Relaxed structures: P42/mnm SnO2(100) on P21/c Ca3WO6(10-1)

3 cells of SnO2(100) on 1 of Ca3WO6(10-1), with [01-1] along [010]; the film is strained by +3.1% and −1.7% in the plane and −0.7% along its normal. The learned potential PET-MAD placed the film on the substrate, for up to three pairs of terminations. DFT then relaxed up to 6 Å on each side of the interface, with the rest of the substrate held and the rest of the film rigid, and the same atoms of each slab alone.

The interface (21 Ca, 90 O, 24 Sn and 7 W atoms), relaxed in r2SCAN+rVV10:
142
Lattice="5.8114 0 0 0 7.9672 0 0 0 51.2" pbc="T T F"
O 2.366 0.065 6.699
O 1.772 3.934 6.916
O 5.519 5.628 6.891
O 5.457 2.253 7.299
Ca 3.141 6.052 7.339
Ca 3.099 1.993 7.45
Ca 0.332 7.881 7.369
W 0.107 4.007 7.691
O 4.139 4.222 8.503
O 4.166 7.488 8.937
O 0.795 4.114 9.386
O 1.391 7.254 9.401
O 2.544 1.683 9.683
Ca 5.475 5.966 10.326
W 2.931 7.864 10.327
Ca 2.905 3.918 10.35
Ca 0.385 1.935 10.631
O 3.231 6.091 11.03
O 4.498 0.533 11.343
O 4.762 3.484 11.598
O 1.89 0.329 11.943
O 1.604 3.344 12.214
O 0.311 5.707 12.492
Ca 3.253 1.875 13.039
W 0 3.916 13.131
Ca 0 7.899 13.131
Ca 2.558 5.956 13.224
O 5.5 2.125 13.771
O 4.208 4.488 14.049
O 3.922 7.502 14.32
O 1.016 4.33 14.702
O 1.302 7.344 14.973
O 2.595 1.74 15.251
Ca 5.464 5.876 15.798
Ca 2.906 3.933 15.89
W 2.906 7.916 15.89
Ca 0.348 1.99 15.983
O 3.217 6.125 16.529
O 4.51 0.521 16.808
O 4.796 3.536 17.079
O 1.89 0.363 17.461
O 1.604 3.378 17.732
O 0.311 5.741 18.01
Ca 3.253 1.909 18.557
W 0 3.95 18.649
Ca 0 7.933 18.649
Ca 2.558 5.99 18.742
O 5.5 2.159 19.288
O 4.208 4.522 19.567
O 3.922 7.536 19.838
O 0.98 4.344 20.259
O 1.318 7.315 20.391
O 2.635 1.779 20.727
Ca 5.482 5.999 21.302
Ca 2.898 3.948 21.386
W 2.876 7.928 21.411
Ca 0.311 1.935 21.456
O 3.181 6.144 22.067
O 4.396 0.497 22.463
O 1.631 0.501 22.704
O 4.721 3.358 22.761
O 1.665 3.516 23.307
O 0.284 5.702 23.54
Ca 3.015 1.771 24.077
W 5.795 3.944 24.132
Ca 2.595 5.704 24.368
Ca 0.139 7.943 24.388
O 0.152 2.258 25.077
O 4.304 4.478 25.196
O 2.179 7.672 25.192
O 0.975 4.587 25.889
O 4.743 7.175 26.035
O 2.945 2.071 26.231
Sn 3.059 0.103 26.929
Sn 1.183 2.742 26.942
Sn 5.02 5.405 26.961
O 1.246 0.849 27.781
O 5.246 3.528 27.798
O 3.207 6.12 27.764
O 4.216 0.845 28.439
O 0.378 6.174 28.414
O 2.284 3.537 28.456
Sn 0.151 0.081 29.298
Sn 4.032 2.73 29.271
Sn 2.107 5.395 29.317
O 5.752 1.944 30.198
O 3.846 4.593 30.185
O 1.886 7.257 30.194
O 2.85 1.935 30.74
O 4.784 7.239 30.742
O 0.921 4.598 30.76
Sn 3.075 0.084 31.649
Sn 1.138 2.74 31.649
Sn 5.013 5.395 31.649
O 1.386 0.913 32.592
O 5.26 3.569 32.592
O 3.323 6.225 32.592
O 4.292 0.913 33.067
O 2.354 3.569 33.067
O 0.417 6.225 33.067
Sn 0.169 0.083 34.009
Sn 4.043 2.739 34.009
Sn 2.106 5.395 34.009
O 5.735 1.913 34.949
O 3.798 4.569 34.949
O 1.861 7.224 34.949
O 2.828 1.912 35.429
O 0.891 4.567 35.429
O 4.766 7.223 35.429
Sn 3.075 0.084 36.369
Sn 1.138 2.74 36.369
Sn 5.013 5.395 36.369
O 1.386 0.913 37.311
O 5.26 3.569 37.311
O 3.323 6.225 37.311
O 4.292 0.913 37.787
O 2.354 3.569 37.787
O 0.417 6.225 37.787
Sn 0.169 0.083 38.729
Sn 4.043 2.739 38.729
Sn 2.106 5.395 38.729
O 5.748 1.929 39.642
O 3.811 4.585 39.642
O 1.874 7.241 39.642
O 2.846 1.934 40.173
O 0.909 4.59 40.173
O 4.783 7.246 40.173
Sn 3.069 0.081 41.084
Sn 1.132 2.737 41.084
Sn 5.006 5.392 41.084
O 1.333 0.868 41.971
O 5.208 3.523 41.971
O 3.271 6.179 41.971
O 4.171 0.831 42.609
O 2.234 3.487 42.609
O 0.297 6.143 42.609
Sn 0.224 0.116 43.481
Sn 4.099 2.772 43.481
Sn 2.161 5.428 43.481
O 5.543 1.783 44.497
O 3.606 4.439 44.497
O 1.669 7.094 44.497

The strained slab of P42/mnm SnO2(100) alone (48 O and 24 Sn atoms), relaxed in r2SCAN+rVV10:
72
Lattice="5.8114 0 0 0 7.9672 0 0 0 32" pbc="T T F"
O 2.655 1.788 6.705
O 0.718 4.444 6.705
O 4.592 7.099 6.704
Sn 3.137 0.116 7.715
Sn 1.2 2.772 7.716
Sn 5.074 5.427 7.716
O 1.261 0.832 8.583
O 5.135 3.488 8.583
O 3.198 6.144 8.583
O 4.235 0.87 9.224
O 2.297 3.525 9.225
O 0.36 6.181 9.224
Sn 0.163 0.087 10.111
Sn 4.037 2.743 10.112
Sn 2.1 5.399 10.112
O 5.751 1.94 11.02
O 3.814 4.595 11.021
O 1.877 7.251 11.021
O 2.841 1.934 11.548
O 0.904 4.59 11.548
O 4.779 7.246 11.549
Sn 3.073 0.089 12.463
Sn 1.136 2.745 12.463
Sn 5.01 5.401 12.463
O 1.383 0.918 13.406
O 5.258 3.574 13.406
O 3.32 6.23 13.406
O 4.289 0.919 13.881
O 2.352 3.574 13.881
O 0.415 6.23 13.881
Sn 0.167 0.088 14.823
Sn 4.041 2.744 14.823
Sn 2.104 5.4 14.823
O 5.733 1.918 15.763
O 3.796 4.574 15.763
O 1.858 7.229 15.763
O 2.826 1.917 16.243
O 0.889 4.573 16.243
O 4.763 7.228 16.243
Sn 3.073 0.089 17.183
Sn 1.136 2.745 17.183
Sn 5.01 5.401 17.183
O 1.383 0.918 18.125
O 5.258 3.574 18.125
O 3.32 6.23 18.125
O 4.289 0.919 18.601
O 2.352 3.574 18.601
O 0.415 6.23 18.601
Sn 0.167 0.088 19.543
Sn 4.041 2.744 19.543
Sn 2.104 5.4 19.543
O 5.746 1.934 20.456
O 3.809 4.59 20.456
O 1.872 7.246 20.456
O 2.843 1.939 20.987
O 0.906 4.595 20.987
O 4.78 7.251 20.987
Sn 3.067 0.086 21.898
Sn 1.13 2.742 21.898
Sn 5.004 5.398 21.898
O 1.331 0.873 22.785
O 5.205 3.529 22.785
O 3.268 6.184 22.785
O 4.169 0.837 23.423
O 2.232 3.492 23.423
O 0.294 6.148 23.423
Sn 0.222 0.121 24.295
Sn 4.096 2.777 24.295
Sn 2.159 5.433 24.295
O 5.541 1.788 25.311
O 3.604 4.444 25.311
O 1.667 7.099 25.311

The interface (21 Ca, 90 O, 24 Sn and 7 W atoms), relaxed in r2SCAN+rVV10:
142
Lattice="5.8114 0 0 0 7.9672 0 0 0 51.84" pbc="T T F"
O 4.679 3.481 6.598
O 1.676 3.552 7.205
O 0.28 5.779 7.568
W 0.022 3.929 7.867
Ca 3.292 2.327 8.137
Ca 5.709 7.863 8.209
Ca 2.484 5.66 8.395
O 5.578 2.057 8.598
O 4.195 4.346 9.085
O 3.703 7.559 9.051
O 1.029 4.245 9.694
O 1.217 7.358 9.932
O 2.586 1.754 10.228
Ca 5.485 5.728 10.711
Ca 0.319 2.082 10.802
W 2.876 7.927 10.805
Ca 2.878 3.923 10.917
O 3.211 6.125 11.387
O 4.505 0.484 11.648
O 4.776 3.496 12.046
O 1.89 0.329 12.391
O 1.604 3.344 12.662
O 0.311 5.707 12.94
Ca 3.253 1.875 13.487
W 0 3.916 13.579
Ca 0 7.899 13.579
Ca 2.558 5.956 13.671
O 5.5 2.125 14.218
O 4.208 4.488 14.497
O 3.922 7.502 14.768
O 1.016 4.33 15.15
O 1.302 7.344 15.421
O 2.595 1.74 15.699
Ca 5.464 5.876 16.246
Ca 2.906 3.933 16.338
W 2.906 7.916 16.338
Ca 0.348 1.99 16.43
O 3.217 6.125 16.977
O 4.51 0.521 17.256
O 4.796 3.536 17.527
O 1.89 0.363 17.909
O 1.604 3.378 18.18
O 0.311 5.741 18.458
Ca 3.253 1.909 19.005
W 0 3.95 19.097
Ca 0 7.933 19.097
Ca 2.558 5.99 19.189
O 5.5 2.159 19.736
O 4.208 4.522 20.015
O 3.922 7.536 20.286
O 1.09 4.391 20.599
O 1.264 7.494 21.039
O 2.625 1.751 21.265
Ca 5.436 5.88 21.64
Ca 0.38 1.949 21.87
Ca 2.922 3.899 21.908
W 2.946 7.944 21.901
O 3.18 6.117 22.391
O 5.007 3.633 22.696
O 4.562 0.514 22.761
O 2.054 0.272 23.66
O 1.458 3.306 23.684
O 0.134 5.848 23.832
W 5.644 4.066 24.44
Ca 2.411 5.896 24.528
Ca 5.78 0.039 24.573
O 3.872 4.211 24.82
Ca 2.965 2.158 24.931
O 5.394 2.304 25.485
O 0.825 4.814 25.94
O 3.348 5.879 26.558
O 5.565 7.918 26.775
O 2.011 2.538 26.9
Sn 0.166 1.848 27.501
Sn 1.98 4.531 27.59
Sn 3.978 7.194 27.866
O 4.098 1.157 28.471
O 0.222 3.711 28.476
O 2.181 6.362 28.66
O 1.197 1.05 29.116
O 3.191 3.791 29.082
O 5.144 6.341 29.196
Sn 2.911 1.915 29.951
Sn 4.921 4.473 30.037
Sn 1.045 7.179 30.082
O 2.778 0.048 30.911
O 4.646 2.646 30.926
O 0.788 5.307 30.964
O 1.744 2.685 31.432
O 5.655 0.012 31.49
O 3.706 5.323 31.464
Sn 0.059 1.862 32.377
Sn 1.996 4.518 32.377
Sn 3.933 7.174 32.377
O 4.181 1.033 33.32
O 0.307 3.689 33.32
O 2.244 6.345 33.32
O 1.275 1.033 33.795
O 3.212 3.689 33.795
O 5.149 6.344 33.795
Sn 2.964 1.863 34.737
Sn 4.901 4.519 34.737
Sn 1.027 7.175 34.737
O 2.719 0.034 35.677
O 4.656 2.689 35.677
O 0.782 5.345 35.677
O 5.623 0.035 36.157
O 1.749 2.69 36.157
O 3.686 5.346 36.157
Sn 0.059 1.862 37.097
Sn 1.996 4.518 37.097
Sn 3.933 7.174 37.097
O 4.181 1.033 38.039
O 0.307 3.689 38.039
O 2.244 6.345 38.039
O 1.275 1.033 38.515
O 3.212 3.689 38.515
O 5.149 6.344 38.515
Sn 2.964 1.863 39.457
Sn 4.901 4.519 39.457
Sn 1.027 7.175 39.457
O 2.732 0.017 40.37
O 4.669 2.673 40.37
O 0.795 5.329 40.37
O 5.641 0.012 40.901
O 1.767 2.668 40.901
O 3.704 5.324 40.901
Sn 0.053 1.865 41.812
Sn 1.99 4.521 41.812
Sn 3.927 7.177 41.812
O 4.128 1.079 42.699
O 0.254 3.734 42.699
O 2.191 6.39 42.699
O 1.155 1.115 43.337
O 3.092 3.771 43.337
O 5.029 6.426 43.337
Sn 3.019 1.83 44.209
Sn 4.956 4.486 44.209
Sn 1.082 7.142 44.209
O 2.527 0.164 45.225
O 4.464 2.819 45.225
O 0.59 5.475 45.225
